Relaxed structures: Pnnm Pd2B(010) on P42/mnm ZnSb2O6(100)

3 cells of Pd2B(010) on 1 of ZnSb2O6(100), with [100] along [010]; the film is strained by −0.7% and −1.2% in the plane and +1.5% along its normal. The learned potential PET-MAD placed the film on the substrate, for up to three pairs of terminations. DFT then relaxed up to 6 Å on each side of the interface, with the rest of the substrate held and the rest of the film rigid, and the same atoms of each slab alone.

The interface (15 B, 48 O, 30 Pd, 16 Sb and 8 Zn atoms), relaxed in r2SCAN+rVV10:
117
Lattice="4.6675 0 0 0 9.299 0 0 0 44.8" pbc="T T F"
O 2.943 2.947 6.743
O 2.948 6.352 6.744
O 3.112 0 6.905
Zn 2.572 4.65 7.582
Sb 2.387 1.566 7.892
Sb 2.388 7.731 7.891
O 1.287 0 8.607
O 1.242 3.003 8.685
O 1.242 6.295 8.684
O 3.711 4.65 9.31
O 3.666 1.577 9.356
O 3.665 7.724 9.357
Zn 0.031 0.002 10.244
Sb 4.65 3.098 10.191
Sb 4.65 6.203 10.19
O 0.945 1.612 11.113
O 0.886 4.651 11.062
O 0.945 7.689 11.112
O 3.271 3.051 11.624
O 3.272 6.248 11.626
O 3.228 0.001 11.668
Sb 2.334 1.559 12.543
Zn 2.334 4.65 12.543
Sb 2.334 7.74 12.543
O 1.449 0 13.427
O 1.404 3.04 13.473
O 1.404 6.259 13.473
O 3.737 1.609 13.946
O 3.737 7.689 13.946
O 3.783 4.65 13.992
Zn 0 0 14.876
Sb 0 3.091 14.876
Sb 0 6.208 14.876
O 0.93 1.609 15.806
O 0.885 4.65 15.761
O 0.93 7.689 15.806
O 3.218 0 16.326
O 3.264 3.04 16.28
O 3.264 6.259 16.28
Sb 2.334 1.559 17.21
Zn 2.334 4.65 17.21
Sb 2.334 7.74 17.21
O 1.449 0 18.095
O 1.404 3.04 18.14
O 1.404 6.259 18.14
O 3.737 1.609 18.614
O 3.737 7.689 18.614
O 3.783 4.65 18.659
Zn 0 0 19.544
Sb 0 3.091 19.544
Sb 0 6.208 19.544
O 0.887 4.65 20.44
O 0.915 1.62 20.492
O 0.915 7.679 20.492
O 3.191 0 20.921
O 3.256 3.051 20.946
O 3.256 6.248 20.945
Sb 2.359 1.556 21.853
Zn 2.31 4.65 21.937
Sb 2.359 7.743 21.853
O 1.489 0 22.724
O 1.48 2.984 22.914
O 1.48 6.315 22.914
O 3.796 1.509 23.229
O 3.98 4.65 23.163
O 3.796 7.79 23.229
Zn 0.116 0 24.106
Sb 4.61 3.059 24.22
Sb 4.61 6.241 24.22
O 1.376 4.65 25.149
O 1.175 1.399 25.254
O 1.174 7.901 25.254
B 1.983 4.65 26.327
B 1.887 1.511 26.367
B 1.886 7.789 26.368
Pd 3.474 0 26.483
Pd 3.412 3.039 26.535
Pd 3.412 6.262 26.535
Pd 1.217 0.001 27.936
Pd 1.18 3.105 27.921
Pd 1.18 6.196 27.921
Pd 3.428 1.54 28.826
Pd 3.412 4.65 28.812
Pd 3.428 7.761 28.826
B 4.563 0.001 29.585
B 4.543 3.103 29.578
B 4.543 6.199 29.578
Pd 1.031 1.559 30.434
Pd 1.008 4.651 30.446
Pd 1.031 7.742 30.435
Pd 3.37 0.001 31.374
Pd 3.364 3.103 31.364
Pd 3.364 6.199 31.364
B 2.223 1.551 32.181
B 2.223 4.651 32.181
B 2.223 7.751 32.181
Pd 1.062 0 32.994
Pd 1.062 3.1 32.994
Pd 1.062 6.199 32.994
Pd 3.401 1.55 33.961
Pd 3.401 4.65 33.961
Pd 3.401 7.75 33.961
B 4.549 0.001 34.785
B 4.549 3.1 34.785
B 4.549 6.2 34.785
Pd 1.069 1.551 35.542
Pd 1.069 4.65 35.542
Pd 1.069 7.75 35.542
Pd 3.412 0.001 36.604
Pd 3.412 3.101 36.604
Pd 3.412 6.2 36.604
B 2.239 1.55 37.382
B 2.239 4.65 37.382
B 2.239 7.75 37.382
Pd 1.079 0 38.021
Pd 1.079 3.099 38.021
Pd 1.079 6.199 38.021

The strained slab of Pnnm Pd2B(010) alone (15 B and 30 Pd atoms), relaxed in r2SCAN+rVV10:
45
Lattice="4.6675 0 0 0 9.299 0 0 0 25.6" pbc="T T F"
Pd 3.463 0.001 7.009
Pd 3.463 3.101 7.009
Pd 3.463 6.201 7.009
B 2.268 1.551 7.61
B 2.268 4.651 7.61
B 2.268 7.751 7.61
Pd 1.125 0.002 8.413
Pd 1.125 3.101 8.413
Pd 1.125 6.201 8.413
Pd 3.462 1.552 9.424
Pd 3.462 4.651 9.424
Pd 3.462 7.751 9.424
B 4.626 0.002 10.216
B 4.626 3.101 10.216
B 4.626 6.201 10.215
Pd 1.126 1.552 11.011
Pd 1.126 4.651 11.011
Pd 1.126 7.751 11.011
Pd 3.454 0.002 11.988
Pd 3.454 3.102 11.988
Pd 3.454 6.202 11.988
B 2.297 1.552 12.791
B 2.297 4.652 12.791
B 2.297 7.752 12.791
Pd 1.136 0.001 13.605
Pd 1.136 3.101 13.605
Pd 1.136 6.2 13.605
Pd 3.476 1.551 14.572
Pd 3.476 4.651 14.572
Pd 3.476 7.75 14.572
B 4.624 0.002 15.395
B 4.624 3.101 15.395
B 4.624 6.201 15.395
Pd 1.143 1.552 16.152
Pd 1.143 4.651 16.152
Pd 1.143 7.751 16.152
Pd 3.487 0.002 17.215
Pd 3.487 3.102 17.215
Pd 3.487 6.201 17.215
B 2.314 1.551 17.993
B 2.314 4.651 17.993
B 2.314 7.751 17.993
Pd 1.153 0.001 18.632
Pd 1.153 3.1 18.632
Pd 1.153 6.2 18.632
